Relaxed point defects in SrBaO2 (R-3m)

Each is one defect in a periodic cell, named by the atoms that it adds and removes. Nearby atoms may have rearranged, and its site needn't be the most stable one. Unless it was free, the lattice is the bulk crystal's, which may come from another functional.

One O vacancy (Ba12O23Sr12, charge +2), relaxed in r2SCAN:
47
Lattice="-7.551 2.1798 -6.2068 -1.8878 -7.6293 -6.2068 -9.4388 1.0899 6.2068" pbc="T T T"
Ba -9.433 -3.189 -9.433
O -5.711 -5.435 -7.66
O -11.32 -2.235 -7.66
O -7.564 -2.225 -7.66
Sr -15.128 -4.334 -6.229
Sr -13.21 -1.087 -6.204
Sr -9.435 -1.14 -6.24
Sr -11.495 -4.269 -6.106
Sr -7.378 -4.257 -6.113
O -7.593 -6.518 -4.852
O -9.444 -3.32 -4.855
O -17.009 -3.281 -4.751
O -13.212 -3.254 -4.765
O -5.648 -3.259 -4.773
O -3.763 -6.543 -4.735
O -11.289 0.024 -4.742
O -7.55 0.019 -4.736
Ba -9.523 1.043 -3.254
Ba -9.428 -5.443 -3.163
Ba -5.592 1.055 -3.224
Ba -13.205 -5.455 -3.064
Ba -5.667 -5.46 -3.085
Ba -15.097 -2.173 -3.107
Ba -11.318 -2.181 -3.063
Ba -7.564 -2.171 -3.087
Ba -3.796 -2.187 -3.078
Ba -13.215 1.1 -3.06
O -5.71 -1.054 -1.452
O -1.895 -1.095 -1.471
O -7.544 -4.351 -1.43
O -11.328 -4.345 -1.45
O -13.191 -1.076 -1.443
O -9.408 -1.041 -1.44
O -15.093 2.174 -1.448
O -11.273 2.184 -1.441
Sr -13.197 -3.261 -0.015
Sr -9.433 -3.303 -0.019
Sr -15.087 0.012 -0.015
Sr -11.291 0.022 -0.002
Sr -3.817 0.03 -0.038
Sr -7.559 -0.185 0.102
O -7.537 -2.182 1.439
O -9.418 1.104 1.388
O -11.328 -2.24 1.491
O -13.27 1.125 1.489
Ba -9.438 -1.076 3.141
Sr -9.453 1.087 6.185

One O vacancy (Ba12O23Sr12, charge +1, atomic moments summing to 0.2 μB), relaxed in r2SCAN:
47
Lattice="-7.551 2.1798 -6.2068 -1.8878 -7.6293 -6.2068 -9.4388 1.0899 6.2068" pbc="T T T"
Ba -9.436 -3.211 -9.396
O -5.681 -5.443 -7.654
O -11.322 -2.202 -7.654
O -7.554 -2.198 -7.654
Sr -15.118 -4.347 -6.223
Sr -7.442 -4.296 -6.152
Sr -9.438 -1.117 -6.229
Sr -11.432 -4.303 -6.149
O -7.565 -6.533 -4.793
O -3.764 -6.54 -4.753
O -17.002 -3.272 -4.76
O -13.21 -3.264 -4.772
O -9.441 -3.28 -4.795
O -5.659 -3.262 -4.776
O -11.318 0.004 -4.75
O -7.548 0.012 -4.751
Ba -9.499 1.058 -3.209
Ba -5.614 1.069 -3.191
Ba -13.204 -5.452 -3.087
Ba -5.661 -5.457 -3.093
Ba -9.435 -5.442 -3.141
Ba -15.103 -2.179 -3.107
Ba -11.325 -2.184 -3.079
Ba -7.56 -2.173 -3.089
Ba -3.78 -2.184 -3.091
Ba -13.218 1.094 -3.08
O -5.679 -1.071 -1.45
O -1.894 -1.088 -1.458
O -11.328 -4.353 -1.445
O -7.547 -4.357 -1.439
O -13.207 -1.084 -1.445
O -9.427 -1.071 -1.443
O -15.097 2.18 -1.45
O -11.308 2.185 -1.443
Sr -13.206 -3.261 -0.016
Sr -9.434 -3.286 -0.02
Sr -5.66 -3.263 -0.004
Sr -15.092 0.01 -0.018
Sr -11.307 0.014 0.002
Sr -3.803 0.017 -0.018
Sr -7.555 -0.119 0.056
O -7.548 -2.176 1.437
O -9.432 1.093 1.425
O -11.325 -2.206 1.46
O -13.239 1.105 1.462
Ba -9.441 -1.078 3.124
Sr -9.443 1.087 6.188

One Ba vacancy (Ba11O24Sr12, charge -2), relaxed in r2SCAN:
47
Lattice="-7.551 2.1798 -6.2068 -1.8878 -7.6293 -6.2068 -9.4388 1.0899 6.2068" pbc="T T T"
Ba -9.45 -3.249 -9.318
O -5.647 -5.449 -7.693
O -11.336 -2.183 -7.693
O -7.541 -2.177 -7.69
O -9.432 -5.447 -7.646
Sr -11.288 -4.384 -6.176
Sr -7.611 -4.402 -6.152
Sr -3.804 -4.376 -6.186
Sr -15.136 -4.341 -6.248
Sr -13.185 -1.079 -6.176
Sr -9.411 -1.072 -6.234
Sr -5.688 -1.115 -6.189
O -7.428 -6.621 -4.916
O -9.442 -3.132 -4.918
O -16.993 -3.28 -4.777
O -3.787 -6.549 -4.733
O -13.193 -3.286 -4.747
O -5.691 -3.289 -4.735
O -11.307 0.008 -4.738
O -7.557 -0.009 -4.734
Ba -13.048 -5.451 -3.133
Ba -5.823 -5.458 -3.082
Ba -11.257 -2.294 -3.111
Ba -7.638 -2.323 -3.083
Ba -15.093 -2.176 -3.094
Ba -3.772 -2.183 -3.11
Ba -9.445 1.078 -3.121
Ba -5.648 1.06 -3.105
Ba -13.281 1.199 -3.107
O -13.228 -1.106 -1.481
O -9.439 -1.12 -1.465
O -5.669 -1.109 -1.486
O -1.858 -1.078 -1.48
O -11.346 2.185 -1.469
O -11.446 -4.285 -1.301
O -7.426 -4.295 -1.285
O -15.096 2.032 -1.301
Sr -11.259 -6.506 -0.066
Sr -9.439 -3.324 -0.041
Sr -11.354 -0.018 -0.039
Sr -7.548 0.043 0.029
Sr -3.743 0.01 -0.031
O -9.558 1.018 1.273
O -11.314 -2.172 1.474
O -7.548 -2.158 1.456
O -13.2 1.089 1.476
Ba -9.352 -0.955 3.074

One Ba vacancy (Ba11O24Sr12, charge -1, atomic moments summing to 0.9 μB), loosely relaxed in r2SCAN:
47
Lattice="-7.551 2.1798 -6.2068 -1.8878 -7.6293 -6.2068 -9.4388 1.0899 6.2068" pbc="T T T"
Ba -9.441 -3.242 -9.314
O -5.651 -5.453 -7.69
O -11.344 -2.187 -7.696
O -7.54 -2.169 -7.672
O -9.427 -5.445 -7.645
Sr -11.294 -4.383 -6.182
Sr -7.61 -4.404 -6.161
Sr -3.812 -4.379 -6.194
Sr -15.128 -4.345 -6.239
Sr -13.178 -1.077 -6.179
Sr -9.42 -1.067 -6.235
Sr -5.677 -1.117 -6.192
O -7.432 -6.629 -4.924
O -9.438 -3.128 -4.922
O -16.998 -3.283 -4.779
O -3.787 -6.539 -4.731
O -13.2 -3.293 -4.749
O -5.686 -3.285 -4.74
O -11.313 0.011 -4.736
O -7.556 -0.025 -4.748
Ba -5.833 -5.459 -3.088
Ba -13.045 -5.443 -3.129
Ba -11.27 -2.282 -3.118
Ba -7.635 -2.325 -3.076
Ba -15.099 -2.175 -3.099
Ba -3.775 -2.183 -3.11
Ba -9.437 1.078 -3.121
Ba -5.653 1.055 -3.109
Ba -13.27 1.185 -3.097
O -13.224 -1.11 -1.484
O -9.435 -1.122 -1.47
O -5.663 -1.108 -1.48
O -1.861 -1.082 -1.482
O -11.335 2.197 -1.47
O -11.439 -4.282 -1.293
O -7.428 -4.297 -1.281
O -15.101 2.034 -1.295
Sr -11.267 -6.507 -0.049
Sr -9.426 -3.311 -0.023
Sr -11.36 -0.02 -0.041
Sr -7.561 0.033 0.014
Sr -3.731 0.013 -0.027
O -9.56 1.017 1.272
O -11.323 -2.169 1.469
O -7.548 -2.156 1.459
O -13.193 1.089 1.477
Ba -9.348 -0.961 3.067

One Sr vacancy (Ba12O24Sr11, charge -2), loosely relaxed in r2SCAN:
47
Lattice="-7.551 2.1798 -6.2068 -1.8878 -7.6293 -6.2068 -9.4388 1.0899 6.2068" pbc="T T T"
Ba -9.437 -3.322 -9.411
O -9.424 -5.452 -7.677
O -5.655 -5.457 -7.671
O -11.342 -2.196 -7.654
O -7.557 -2.162 -7.68
Sr -9.406 -1.068 -6.251
Sr -15.136 -4.366 -6.162
Sr -11.311 -4.36 -6.215
Sr -7.576 -4.366 -6.206
O -11.262 0.039 -4.871
O -7.595 -6.525 -4.774
O -13.177 -3.266 -4.773
O -9.45 -3.32 -4.757
O -5.707 -3.292 -4.84
O -3.984 -6.415 -4.63
O -16.785 -3.152 -4.597
O -7.547 -0.249 -4.629
Ba -3.846 -2.221 -3.16
Ba -9.35 1.142 -3.243
Ba -5.697 1.115 -3.214
Ba -5.734 -5.444 -3.084
Ba -7.577 -2.249 -3.079
Ba -15.033 -2.141 -3.065
Ba -11.289 -2.101 -3.136
Ba -13.133 1.09 -3.13
Ba -13.172 -5.471 -2.997
Ba -9.522 -5.511 -2.967
O -11.319 -4.103 -1.585
O -2.091 -1.214 -1.62
O -14.882 2.056 -1.579
O -9.419 -1.043 -1.45
O -7.611 -4.396 -1.353
O -13.168 -1.067 -1.379
O -5.686 -1.089 -1.442
O -11.276 2.176 -1.442
Sr -3.727 0.015 -0.05
Sr -13.181 -3.315 0.003
Sr -9.455 -3.298 0.047
Sr -5.663 -3.27 -0.005
Sr -15.123 0.046 -0.004
Sr -11.299 0.009 -0.014
Sr -7.554 0.002 0.002
O -7.526 -2.156 1.439
O -11.307 -2.19 1.465
O -13.213 1.105 1.458
O -9.448 1.091 1.46
Ba -9.423 -1.036 3.203

One interstitial O atom (Ba12O25Sr12, charge -2), loosely relaxed in r2SCAN:
49
Lattice="-7.551 2.1798 -6.2068 -1.8878 -7.6293 -6.2068 -9.4388 1.0899 6.2068" pbc="T T T"
Ba -9.424 -3.259 -9.331
O -9.466 -5.475 -7.652
O -5.693 -5.441 -7.675
O -7.582 -2.111 -7.694
O -11.311 -2.155 -7.314
Sr -3.806 -4.352 -6.204
Sr -15.087 -4.335 -6.206
Sr -11.326 -4.33 -6.196
Sr -7.598 -4.315 -6.236
Sr -9.444 -1.072 -6.192
O -3.786 -6.907 -4.934
O -6.01 -3.058 -4.942
O -7.585 -6.539 -4.833
O -16.962 -3.266 -4.807
O -7.5 0.053 -4.76
O -13.261 -3.27 -4.701
O -9.462 -3.268 -4.725
O -11.359 0.014 -4.729
O -3.78 -4.334 -3.941
Ba -13.224 -5.446 -3.094
Ba -9.415 -5.418 -3.113
Ba -5.689 -5.438 -3.136
Ba -15.136 -2.155 -3.099
Ba -11.33 -2.161 -3.108
Ba -7.55 -2.156 -3.122
Ba -3.792 -2.139 -3.118
Ba -13.19 1.131 -3.105
Ba -9.438 1.107 -3.118
Ba -5.66 1.117 -3.123
O -11.31 -4.345 -1.473
O -13.217 -1.053 -1.477
O -9.454 -1.081 -1.492
O -1.863 -1.121 -1.492
O -15.028 2.245 -1.472
O -7.524 -4.325 -1.438
O -5.718 -1.065 -1.445
O -11.297 2.224 -1.44
Sr -5.653 -3.255 0.002
Sr -9.403 -3.222 -0.017
Sr -15.122 0.038 -0.028
Sr -11.288 0.04 -0.033
Sr -7.569 0.01 -0.006
Sr -3.777 -0.024 -0.032
O -10.974 -1.952 1.305
O -13.209 1.141 1.405
O -7.488 -2.168 1.469
O -9.424 1.16 1.469
Ba -9.415 -1.061 3.09
Sr -9.441 1.086 6.175

One interstitial O atom (Ba12O25Sr12, charge -1, atomic moments summing to 0.9 μB), loosely relaxed in r2SCAN:
49
Lattice="-7.551 2.1798 -6.2068 -1.8878 -7.6293 -6.2068 -9.4388 1.0899 6.2068" pbc="T T T"
Ba -9.35 -3.319 -9.261
O -5.713 -5.456 -7.693
O -7.562 -2.136 -7.672
O -9.485 -5.487 -7.638
O -11.352 -2.172 -7.427
Sr -15.095 -4.33 -6.242
Sr -11.344 -4.334 -6.21
Sr -7.593 -4.347 -6.207
Sr -9.462 -1.087 -6.207
Sr -5.694 -1.083 -6.203
O -3.839 -6.818 -4.851
O -7.556 -6.522 -4.776
O -16.973 -3.264 -4.789
O -9.485 -3.267 -4.751
O -5.97 -3.158 -4.85
O -11.36 -0.004 -4.758
O -7.538 0.033 -4.765
O -13.257 -3.278 -4.717
O -3.427 -4.116 -4.119
Ba -5.498 -5.331 -3.194
Ba -13.202 -5.439 -3.125
Ba -9.392 -5.425 -3.115
Ba -11.329 -2.153 -3.126
Ba -7.572 -2.153 -3.114
Ba -15.105 -2.14 -3.131
Ba -13.183 1.148 -3.114
Ba -9.453 1.095 -3.108
Ba -5.677 1.106 -3.12
Ba -3.794 -2.022 -3.045
O -11.322 -4.347 -1.471
O -7.532 -4.345 -1.466
O -13.226 -1.064 -1.464
O -1.87 -1.093 -1.458
O -15.078 2.21 -1.461
O -11.328 2.22 -1.457
O -9.483 -1.094 -1.427
O -5.74 -1.081 -1.424
Sr -13.252 -3.276 -0.133
Sr -9.407 -3.274 -0.033
Sr -5.672 -3.27 0.006
Sr -7.58 0.005 -0.001
Sr -3.803 0.001 0.002
Sr -0.023 0.003 -0.006
Sr -11.33 0.051 -0.032
O -11.071 -2.025 1.348
O -13.216 1.136 1.412
O -7.549 -2.167 1.457
O -9.45 1.119 1.456
Ba -9.411 -1.049 3.139

One interstitial Ba atom (Ba13O24Sr12, charge +2), relaxed in r2SCAN:
49
Lattice="-7.551 2.1798 -6.2068 -1.8878 -7.6293 -6.2068 -9.4388 1.0899 6.2068" pbc="T T T"
Ba -9.452 -3.275 -9.32
O -5.71 -5.571 -7.695
O -7.681 -2.16 -7.693
O -9.467 -5.461 -7.646
O -11.337 -2.195 -7.545
Sr -3.826 -4.92 -6.422
Sr -6.172 -0.854 -6.422
Sr -7.584 -4.38 -6.218
Sr -15.108 -4.337 -6.224
Sr -11.257 -4.267 -6.195
Sr -13.319 -1.153 -6.055
Sr -9.483 -1.148 -6.073
O -3.799 -6.588 -4.77
O -7.524 -6.518 -4.752
O -17.015 -3.287 -4.774
O -9.406 -3.26 -4.753
O -5.764 -3.328 -4.807
O -11.355 -0.014 -4.781
O -7.605 0.004 -4.773
O -13.231 -3.295 -4.721
Ba -13.194 -5.495 -3.221
Ba -9.382 1.119 -3.203
Ba -9.397 -5.426 -3.103
Ba -5.657 -5.403 -3.064
Ba -15.169 -2.215 -3.112
Ba -11.31 -2.197 -3.095
Ba -7.508 -2.195 -3.067
Ba -13.222 1.11 -3.09
Ba -5.68 1.08 -3.108
Ba -3.741 -2.158 -2.407
O -13.243 -1.108 -1.674
O -11.316 -4.409 -1.474
O -9.345 -1.086 -1.487
O -15.141 2.214 -1.473
O -11.275 2.255 -1.488
O -7.53 -4.346 -1.419
O -5.683 -1.094 -1.336
O -1.819 -1.052 -1.338
Sr -10.786 0.31 -0.245
Sr -11.286 -6.514 -0.023
Sr -9.423 -3.29 -0.012
Sr -7.435 0.018 0.008
Sr -3.846 -0.007 0.13
Ba -13.185 -1.07 0.733
O -9.351 1.14 1.414
O -11.201 -2.255 1.453
O -7.579 -2.18 1.483
O -13.22 1.24 1.458
Ba -9.466 -1.054 2.986

One interstitial Sr atom (Ba12O24Sr13, charge +2), relaxed in r2SCAN:
49
Lattice="-7.551 2.1798 -6.2068 -1.8878 -7.6293 -6.2068 -9.4388 1.0899 6.2068" pbc="T T T"
Ba -9.449 -3.262 -9.32
O -5.687 -5.554 -7.687
O -9.428 -5.445 -7.666
O -7.65 -2.148 -7.69
O -11.34 -2.189 -7.555
Sr -3.812 -4.841 -6.386
Sr -6.098 -0.878 -6.385
Sr -15.112 -4.35 -6.216
Sr -7.569 -4.368 -6.219
Sr -11.256 -4.28 -6.202
Sr -13.312 -1.143 -6.069
Sr -9.478 -1.136 -6.092
O -3.79 -6.578 -4.775
O -17.004 -3.275 -4.759
O -5.671 -3.273 -4.829
O -11.357 -0.02 -4.753
O -7.594 0.004 -4.773
O -7.523 -6.512 -4.745
O -13.236 -3.296 -4.721
O -9.402 -3.257 -4.745
Ba -13.211 -5.503 -3.218
Ba -9.387 1.122 -3.188
Ba -9.415 -5.435 -3.107
Ba -5.658 -5.407 -3.077
Ba -15.14 -2.204 -3.091
Ba -11.319 -2.194 -3.082
Ba -7.513 -2.2 -3.074
Ba -13.22 1.103 -3.085
Ba -5.66 1.082 -3.117
Ba -3.767 -2.174 -2.498
O -11.334 -4.416 -1.475
O -13.219 -1.091 -1.547
O -9.35 -1.076 -1.483
O -15.152 2.202 -1.477
O -11.273 2.251 -1.479
O -7.541 -4.357 -1.418
O -1.855 -1.071 -1.357
O -5.677 -1.095 -1.349
Sr -10.872 0.261 -0.218
Sr -11.301 -6.527 -0.028
Sr -9.432 -3.282 -0.015
Sr -7.446 0.018 0.007
Sr -3.835 -0.013 0.119
Sr -13.191 -1.079 0.737
O -11.295 -2.192 1.404
O -13.21 1.12 1.407
O -9.369 1.13 1.398
O -7.587 -2.186 1.49
Ba -9.486 -1.059 2.992

O in place of one Ba atom (Ba11O25Sr12, charge -2), loosely relaxed in r2SCAN:
48
Lattice="-7.551 2.1798 -6.2068 -1.8878 -7.6293 -6.2068 -9.4388 1.0899 6.2068" pbc="T T T"
Ba -9.409 -3.229 -9.288
O -5.586 -5.439 -7.693
O -7.495 -2.123 -7.686
O -9.407 -5.432 -7.594
O -11.298 -2.176 -7.642
Sr -3.789 -4.377 -6.158
Sr -15.102 -4.332 -6.218
Sr -9.371 -1.026 -6.21
Sr -7.593 -4.386 -6.098
Sr -11.219 -4.337 -6.123
Sr -13.159 -1.06 -6.139
Sr -5.685 -1.098 -6.146
O -7.323 -6.588 -4.906
O -9.37 -3.051 -4.904
O -3.75 -6.525 -4.693
O -16.961 -3.262 -4.746
O -13.154 -3.281 -4.727
O -5.672 -3.281 -4.702
O -11.278 0.022 -4.711
O -7.529 0.014 -4.693
O -10.551 -6.107 -4.242
Ba -13.021 -5.426 -3.09
Ba -11.213 -2.326 -3.091
Ba -15.063 -2.155 -3.08
Ba -3.754 -2.167 -3.078
Ba -9.429 1.095 -3.077
Ba -5.619 1.085 -3.083
Ba -13.278 1.267 -3.1
Ba -5.779 -5.44 -3.031
Ba -7.599 -2.294 -3.037
O -13.235 -1.098 -1.469
O -1.817 -1.051 -1.471
O -11.347 2.186 -1.451
O -9.434 -1.115 -1.449
O -5.646 -1.072 -1.434
O -11.421 -4.256 -1.237
O -7.398 -4.275 -1.244
O -15.059 2.035 -1.239
Sr -11.461 -0.079 -0.095
Sr -11.219 -6.482 -0.036
Sr -9.414 -3.288 -0.004
Sr -3.687 0.018 -0.002
Sr -7.476 0.075 0.071
O -9.73 0.925 1.103
O -11.32 -2.148 1.506
O -7.529 -2.122 1.48
O -13.177 1.081 1.507
Ba -9.332 -0.941 3.112

O in place of one Ba atom (Ba11O25Sr12, charge -4), loosely relaxed in r2SCAN:
48
Lattice="-7.551 2.1798 -6.2068 -1.8878 -7.6293 -6.2068 -9.4388 1.0899 6.2068" pbc="T T T"
Ba -9.445 -3.179 -9.486
O -9.377 -5.439 -7.764
O -5.666 -5.412 -7.68
O -7.538 -2.264 -7.658
O -11.333 -2.206 -7.707
Sr -15.128 -4.341 -6.287
Sr -9.375 -1.082 -6.26
Sr -11.265 -4.484 -6.179
Sr -7.655 -4.4 -6.21
Sr -5.725 -1.113 -6.207
Sr -4.011 -4.342 -6.137
Sr -13.072 -1.156 -6.11
O -7.446 -6.634 -4.91
O -9.389 -3.167 -4.949
O -16.879 -3.303 -4.75
O -13.185 -3.317 -4.761
O -11.269 0.057 -4.818
O -5.721 -3.294 -4.701
O -7.564 -0.126 -4.679
O -3.918 -6.523 -4.646
Ba -13.447 -5.502 -3.245
Ba -5.73 1.068 -3.221
Ba -5.861 -5.486 -3.073
Ba -7.617 -2.358 -3.097
Ba -3.768 -2.205 -3.067
Ba -15.106 -2.095 -3.098
Ba -9.47 0.995 -3.115
Ba -13.198 1.092 -3.089
Ba -11.136 -2.935 -2.931
O -11.113 -5.562 -2.746
O -9.421 -1.252 -1.564
O -13.306 -1.185 -1.463
O -5.637 -1.074 -1.513
O -11.349 2.203 -1.499
O -1.921 -1.064 -1.43
O -14.948 1.996 -1.274
O -7.399 -4.267 -1.207
O -11.341 -3.873 -0.541
Sr -11.174 -6.228 -0.407
Sr -11.372 -0.205 -0.117
Sr -7.442 0.019 -0.063
Sr -3.726 -0.01 -0.012
Sr -9.254 -3.144 0.146
O -9.507 0.876 0.795
O -13.263 0.952 1.357
O -7.412 -2.086 1.473
O -11.185 -1.895 1.742
Ba -9.239 -0.49 2.992

O in place of one Ba atom (Ba11O25Sr12, charge -1, atomic moments summing to 0.9 μB), loosely relaxed in r2SCAN:
48
Lattice="-7.551 2.1798 -6.2068 -1.8878 -7.6293 -6.2068 -9.4388 1.0899 6.2068" pbc="T T T"
Ba -9.416 -3.235 -9.299
O -5.594 -5.446 -7.683
O -7.51 -2.122 -7.68
O -9.405 -5.431 -7.616
O -11.307 -2.172 -7.65
Sr -15.097 -4.325 -6.208
Sr -11.241 -4.298 -6.183
Sr -9.381 -1.018 -6.2
Sr -7.594 -4.387 -6.13
Sr -3.803 -4.375 -6.15
Sr -13.149 -1.058 -6.131
Sr -5.686 -1.112 -6.143
O -7.355 -6.601 -4.919
O -9.392 -3.072 -4.919
O -3.757 -6.523 -4.699
O -16.962 -3.26 -4.741
O -13.145 -3.286 -4.714
O -5.678 -3.284 -4.703
O -11.288 0.021 -4.701
O -7.528 0.005 -4.703
O -10.526 -6.078 -4.255
Ba -13.06 -5.419 -3.066
Ba -11.222 -2.309 -3.092
Ba -15.062 -2.158 -3.074
Ba -3.76 -2.169 -3.072
Ba -9.424 1.094 -3.086
Ba -5.624 1.081 -3.09
Ba -13.269 1.247 -3.088
Ba -5.793 -5.445 -3.033
Ba -7.605 -2.298 -3.037
O -13.218 -1.094 -1.466
O -1.825 -1.057 -1.452
O -9.419 -1.099 -1.426
O -5.646 -1.084 -1.438
O -11.317 2.194 -1.424
O -7.39 -4.27 -1.241
O -11.434 -4.249 -1.245
O -15.062 2.023 -1.243
Sr -11.457 -0.079 -0.087
Sr -11.213 -6.475 -0.034
Sr -9.405 -3.288 0.007
Sr -7.457 0.042 0.022
Sr -3.68 0.013 0.006
O -9.674 0.955 1.123
O -11.314 -2.131 1.5
O -7.522 -2.113 1.493
O -13.161 1.078 1.499
Ba -9.335 -0.975 3.135

O in place of one Ba atom (Ba11O25Sr12, charge -3, atomic moments summing to 0.9 μB), relaxed in r2SCAN:
48
Lattice="-7.551 2.1798 -6.2068 -1.8878 -7.6293 -6.2068 -9.4388 1.0899 6.2068" pbc="T T T"
Ba -9.45 -3.223 -9.354
O -9.407 -5.455 -7.69
O -5.67 -5.428 -7.668
O -11.336 -2.193 -7.701
O -7.533 -2.214 -7.676
Sr -15.127 -4.343 -6.267
Sr -9.374 -1.065 -6.256
Sr -11.272 -4.446 -6.163
Sr -7.628 -4.411 -6.172
Sr -13.127 -1.116 -6.157
Sr -5.702 -1.138 -6.184
Sr -3.911 -4.344 -6.135
O -9.39 -3.121 -4.973
O -7.429 -6.654 -4.922
O -16.97 -3.291 -4.782
O -13.194 -3.285 -4.765
O -11.285 0.008 -4.777
O -3.849 -6.528 -4.689
O -5.707 -3.298 -4.701
O -7.542 -0.059 -4.719
Ba -13.254 -5.439 -3.167
Ba -9.448 1.04 -3.151
Ba -5.686 1.065 -3.164
Ba -5.845 -5.485 -3.075
Ba -11.176 -2.599 -3.076
Ba -7.622 -2.353 -3.079
Ba -3.761 -2.196 -3.083
Ba -15.114 -2.127 -3.093
Ba -13.225 1.119 -3.106
O -10.802 -5.457 -2.714
O -13.263 -1.166 -1.477
O -9.438 -1.179 -1.52
O -5.655 -1.096 -1.499
O -1.889 -1.07 -1.465
O -11.344 2.186 -1.49
O -14.971 1.947 -1.259
O -7.398 -4.275 -1.238
O -11.464 -4.103 -0.979
Sr -11.174 -6.407 -0.264
Sr -11.373 -0.087 -0.097
Sr -9.383 -3.245 0.047
Sr -7.512 0.02 -0.018
Sr -3.73 -0.004 -0.018
O -9.563 0.94 1.044
O -13.212 1.023 1.45
O -7.525 -2.124 1.472
O -11.286 -2.089 1.551
Ba -9.283 -0.676 3.054

O in place of one Sr atom (Ba12O25Sr11, charge -2), loosely relaxed in r2SCAN:
48
Lattice="-7.551 2.1798 -6.2068 -1.8878 -7.6293 -6.2068 -9.4388 1.0899 6.2068" pbc="T T T"
Ba -9.423 -3.305 -9.384
O -5.602 -5.473 -7.663
O -9.408 -5.444 -7.668
O -7.542 -2.134 -7.669
O -11.332 -2.194 -7.639
Sr -11.29 -4.357 -6.211
Sr -7.562 -4.38 -6.197
Sr -13.168 -1.077 -6.212
Sr -9.359 -1.045 -6.224
Sr -15.111 -4.365 -6.137
O -5.72 -3.313 -4.865
O -11.215 0.059 -4.879
O -7.549 -6.538 -4.782
O -9.426 -3.288 -4.785
O -13.148 -3.278 -4.731
O -3.97 -6.342 -4.566
O -16.763 -3.147 -4.578
O -7.469 -0.282 -4.561
Ba -3.949 -2.29 -3.284
Ba -9.306 1.165 -3.283
Ba -5.663 1.113 -3.175
Ba -11.269 -2.083 -3.134
Ba -13.098 1.077 -3.135
Ba -13.152 -5.469 -3.02
Ba -5.755 -5.464 -3.039
Ba -7.603 -2.275 -3.037
Ba -15.011 -2.14 -3.035
Ba -9.513 -5.502 -2.904
O -2.293 -1.332 -1.773
O -11.265 -4.058 -1.582
O -14.798 2.07 -1.578
O -13.137 -1.055 -1.373
O -5.676 -1.104 -1.43
O -9.396 -1.015 -1.444
O -11.241 2.163 -1.436
O -7.583 -4.392 -1.298
O -1.234 -0.715 -0.935
Sr -13.144 -3.337 -0.014
Sr -11.268 0.016 -0.003
Sr -7.527 0.018 0.006
Sr -3.69 0.032 -0.026
Sr -15.125 0.076 -0.021
Sr -9.44 -3.289 0.063
O -11.299 -2.187 1.477
O -7.518 -2.138 1.477
O -13.201 1.094 1.467
O -9.409 1.106 1.485
Ba -9.408 -1.029 3.189

O in place of one Sr atom (Ba12O25Sr11, charge -4), relaxed in r2SCAN:
48
Lattice="-7.551 2.1798 -6.2068 -1.8878 -7.6293 -6.2068 -9.4388 1.0899 6.2068" pbc="T T T"
Ba -9.56 -3.351 -9.397
O -9.378 -5.419 -7.66
O -11.367 -2.229 -7.691
O -7.563 -2.144 -7.718
O -5.657 -5.468 -7.616
Sr -9.43 -0.939 -6.384
Sr -11.258 -4.369 -6.134
Sr -3.858 -4.406 -6.145
Sr -7.621 -4.337 -6.145
Sr -14.928 -4.195 -5.891
O -7.693 -6.577 -4.792
O -9.442 -3.225 -4.809
O -13.062 -3.096 -4.752
O -11.187 0.037 -4.821
O -4.065 -6.458 -4.622
O -5.848 -3.584 -4.645
O -7.436 -0.202 -4.584
O -16.803 -3.104 -4.541
Ba -4.058 -2.177 -3.354
Ba -13.106 0.95 -3.26
Ba -9.317 1.109 -3.257
Ba -7.64 -2.285 -3.111
Ba -11.266 -2.171 -3.11
Ba -5.624 1.1 -3.108
Ba -5.897 -5.63 -2.937
Ba -15.023 -2.192 -2.914
Ba -9.57 -5.741 -2.723
Ba -12.968 -5.792 -2.638
O -2.647 -1.289 -1.556
O -13.926 2.349 -1.507
O -11.352 -4.054 -1.439
O -9.469 -1.093 -1.37
O -13.207 -1.024 -1.434
O -5.852 -1.046 -1.424
O -10.915 2.089 -1.442
O -7.573 -4.269 -1.253
Sr -15.392 0.78 -0.315
Sr -5.613 -3.219 -0.055
Sr -11.427 0.132 -0.068
Sr -9.494 -3.334 0.022
Sr -7.629 0.041 -0.017
Sr -3.891 0.025 0.008
O -11.542 -2.22 1.427
O -7.496 -2.171 1.447
O -9.497 1.063 1.442
O -13.163 1.22 1.519
Ba -9.564 -1.29 2.798
O -9.202 0.182 4.637

O in place of one Sr atom (Ba12O25Sr11, charge -1, atomic moments summing to 0.9 μB), loosely relaxed in r2SCAN:
48
Lattice="-7.551 2.1798 -6.2068 -1.8878 -7.6293 -6.2068 -9.4388 1.0899 6.2068" pbc="T T T"
Ba -9.414 -3.296 -9.377
O -5.621 -5.481 -7.664
O -9.401 -5.443 -7.673
O -7.546 -2.139 -7.67
O -11.322 -2.182 -7.643
Sr -11.285 -4.362 -6.21
Sr -7.554 -4.367 -6.187
Sr -13.168 -1.072 -6.201
Sr -9.367 -1.092 -6.224
Sr -15.108 -4.361 -6.142
O -11.225 0.047 -4.861
O -7.554 -6.526 -4.767
O -9.424 -3.293 -4.764
O -5.699 -3.301 -4.841
O -13.152 -3.283 -4.743
O -4.001 -6.359 -4.586
O -16.754 -3.143 -4.583
O -7.504 -0.299 -4.584
Ba -3.924 -2.275 -3.278
Ba -5.661 1.109 -3.176
Ba -9.314 1.156 -3.247
Ba -11.268 -2.09 -3.139
Ba -13.1 1.083 -3.143
Ba -5.74 -5.464 -3.027
Ba -13.161 -5.443 -3.044
Ba -7.591 -2.257 -3.029
Ba -15.007 -2.138 -3.039
Ba -9.515 -5.507 -2.94
O -2.255 -1.31 -1.723
O -11.281 -4.061 -1.582
O -14.811 2.054 -1.581
O -13.149 -1.061 -1.378
O -5.657 -1.097 -1.435
O -9.398 -1.025 -1.444
O -11.245 2.166 -1.439
O -7.573 -4.384 -1.335
O -1.207 -0.7 -0.898
Sr -13.166 -3.318 -0.02
Sr -11.272 0.018 -0.013
Sr -7.527 0.02 0.004
Sr -3.733 0.046 -0.016
Sr -15.113 0.052 -0.016
Sr -9.432 -3.286 0.062
O -11.293 -2.186 1.469
O -7.525 -2.138 1.468
O -13.192 1.104 1.466
O -9.419 1.096 1.484
Ba -9.398 -1.054 3.162
